Relaxed surfaces of Nb4Cu5O12 (C2/m)

Miller indices refer to the conventional cell with roughly a = 9.6 Å, b = 8.4 Å, c = 6.8 Å, beta = 90.9°. A slab's termination, or an adsorbate's site, needn't be the most stable one. Unless it was free, the lattice is the bulk crystal's, which may come from another functional.

A (110) slab (10 Cu, 8 Nb and 24 O atoms, net moment 2 μB), relaxed in r2SCAN:
42
Lattice="6.4763 0 0 0.0984 6.7957 0 0 0 26.6804" pbc="T T F"
O 2.054 1.964 7.466
O 6.154 0.665 7.844
Cu 1.483 3.634 7.835
O 3.599 6.35 7.94
O 0.814 5.321 8.039
Nb 1.729 0.337 8.209
Cu 5.554 2.331 8.197
Nb 5.339 5.85 8.533
O 4.923 3.973 8.551
Cu 3.538 3.62 9.718
O 1.738 0.662 10
O 5.373 6.219 10.326
O 2.333 3.271 11.058
O 6.196 1.802 11.708
Nb 1.788 1.6 11.769
Cu 1.632 4.791 11.801
O 3.559 0.827 12.079
Nb 5.26 0.13 12.173
Cu 5.652 3.452 12.324
O 1.05 6.418 12.454
O 4.984 5.074 12.857
O 1.59 1.721 13.823
O 5.524 0.378 14.227
Cu 0.923 3.344 14.357
Nb 1.314 6.666 14.508
O 3.016 5.968 14.602
Cu 4.942 2.004 14.879
Nb 4.787 5.196 14.911
O 0.379 4.994 14.972
O 4.242 3.525 15.622
O 1.201 0.576 16.354
O 4.836 6.134 16.681
Cu 3.037 3.176 16.963
Nb 1.236 0.946 18.147
O 1.652 2.822 18.13
Cu 1.02 4.465 18.483
Nb 4.846 6.459 18.471
O 5.76 1.474 18.642
O 2.976 0.446 18.741
Cu 5.092 3.161 18.846
O 0.421 6.13 18.837
O 4.521 4.831 19.214

A (111) slab (15 Cu, 12 Nb and 36 O atoms, net moment 1.1 μB), relaxed in r2SCAN with the first 24 atoms held:
63
Lattice="6.4763 0 0 -0.654 9.2968 0 0 0 28.5314" pbc="T T F"
Cu 4.937 2.424 11.702
O 0.296 8.436 11.738
Cu 2.911 4.648 12.092
O 5.526 0.861 12.445
Cu 0.885 6.873 12.481
O 4.213 7.706 12.949
Nb 1.158 0.888 13.042
O 1.56 5.319 13.11
O 2.902 0.425 13.556
Cu 4.866 6.148 13.697
O 1.014 2.579 13.844
Nb 4.675 0.055 14.234
O 5.455 4.54 14.393
O -0.385 9.147 14.492
Nb 1.049 4.335 14.651
O 4.71 1.811 15.041
Cu 0.204 7.539 15.187
O 2.821 3.965 15.328
Nb 4.566 3.502 15.842
O 3.51 8.368 15.774
O 0.857 5.981 15.936
O 0.198 3.529 16.44
Cu 4.185 6.814 16.404
Cu 2.159 9.038 16.793
O 5.9 5.616 8.03
Cu 1.231 3.012 8.152
O 2.01 0.986 8.352
Cu 3.425 2.107 8.355
O 4.839 3.213 8.485
O 2.995 5.388 8.63
Nb 1.042 5.586 8.923
O 1.296 7.508 9.086
Cu 5.763 1.774 9.156
Nb 4.599 4.917 9.368
O 6.275 0.089 9.703
Nb 1.186 9.223 9.857
O 4.68 6.716 10.377
O 0.314 4.925 10.463
Cu 0.983 3.173 10.632
O 2.969 9.022 10.632
O 4.214 3.975 11.037
Nb 4.667 8.375 11.111
O 1.631 1.546 11.257
O 4.78 5.252 17.146
Cu 0.81 1.955 17.183
O 4.085 2.776 17.627
Nb 0.382 5.365 17.77
O 1.533 0.406 17.88
Cu 4.802 1.153 18.145
O 2.059 4.665 18.242
O 4.836 8.767 18.546
O 0.447 6.976 18.692
Nb 3.843 4.283 18.978
O 5.861 4.333 19.209
Nb 0.34 8.884 19.535
O 3.711 6.127 19.748
Cu 0.033 2.724 19.759
Nb 3.948 7.927 19.974
O 3.446 3.118 20.291
O 0.715 1.192 20.372
Cu 3.17 1.322 20.383
O 2.223 8.745 20.392
O 5.438 8.1 20.984

A (11-1) slab (15 Cu, 12 Nb and 36 O atoms, net moment 2.9 μB), relaxed in r2SCAN:
63
Lattice="6.4763 0 0 0.8509 9.4172 0 0 0 28.5482" pbc="T T F"
O 1.131 3.115 7.71
Cu 6.351 4.37 8.154
O 5.615 8.493 8.214
O 3.416 1.614 8.72
O 0.831 0.339 8.79
O 5.096 5.548 8.801
Nb 5.135 0.795 9
Nb 1.626 2.095 9.119
Cu 3.855 4.471 9.637
O 1.048 7.078 9.604
Nb 5.5 7.201 9.635
O 6.027 2.395 9.729
Cu 1.578 5.348 9.798
O 3.731 7.931 10.077
O 2.305 3.656 10.315
Nb 2.039 8.605 10.498
O 6.347 9.061 10.618
O 1.578 0.993 11.138
Cu 5.495 3.163 11.289
O 5.545 6.501 11.539
Cu 1.667 4.244 11.961
Cu 4.898 0.497 12.114
O 1.857 7.84 12.252
Cu 0.972 1.795 12.691
O 4.916 4.005 12.805
Nb 5.427 5.86 13.259
O 1.035 5.24 13.375
O 4.283 1.26 13.626
O 3.682 6.396 13.734
Nb 1.893 7.084 13.991
Cu 2.911 0.255 14.274
O 0.362 2.568 14.277
O 6.311 7.36 14.271
Nb 4.78 2.843 14.557
O 2.991 3.532 14.814
O 2.39 8.667 14.922
O 5.638 4.688 15.174
Nb 1.246 4.068 15.289
O 1.757 5.922 15.743
Cu 5.701 8.132 15.858
O 4.816 2.087 16.296
Cu 0.924 0.013 16.434
Cu 5.006 5.684 16.587
O 1.128 3.426 17.01
Cu 1.178 6.764 17.26
O 5.095 8.935 17.411
O 0.326 0.866 17.93
Nb 4.635 1.323 18.05
O 4.368 6.272 18.233
O 2.942 1.997 18.471
Cu 5.096 4.58 18.75
O 7.123 7.532 18.819
Nb 1.173 2.727 18.914
O 5.625 2.849 18.944
Cu 2.818 5.457 18.911
Nb 5.047 7.832 19.429
Nb 1.538 9.133 19.548
O 1.578 4.379 19.747
O 4.991 0.171 19.758
O 3.258 8.314 19.828
O 1.058 1.435 20.334
Cu 6.798 5.558 20.394
O 5.542 6.813 20.838
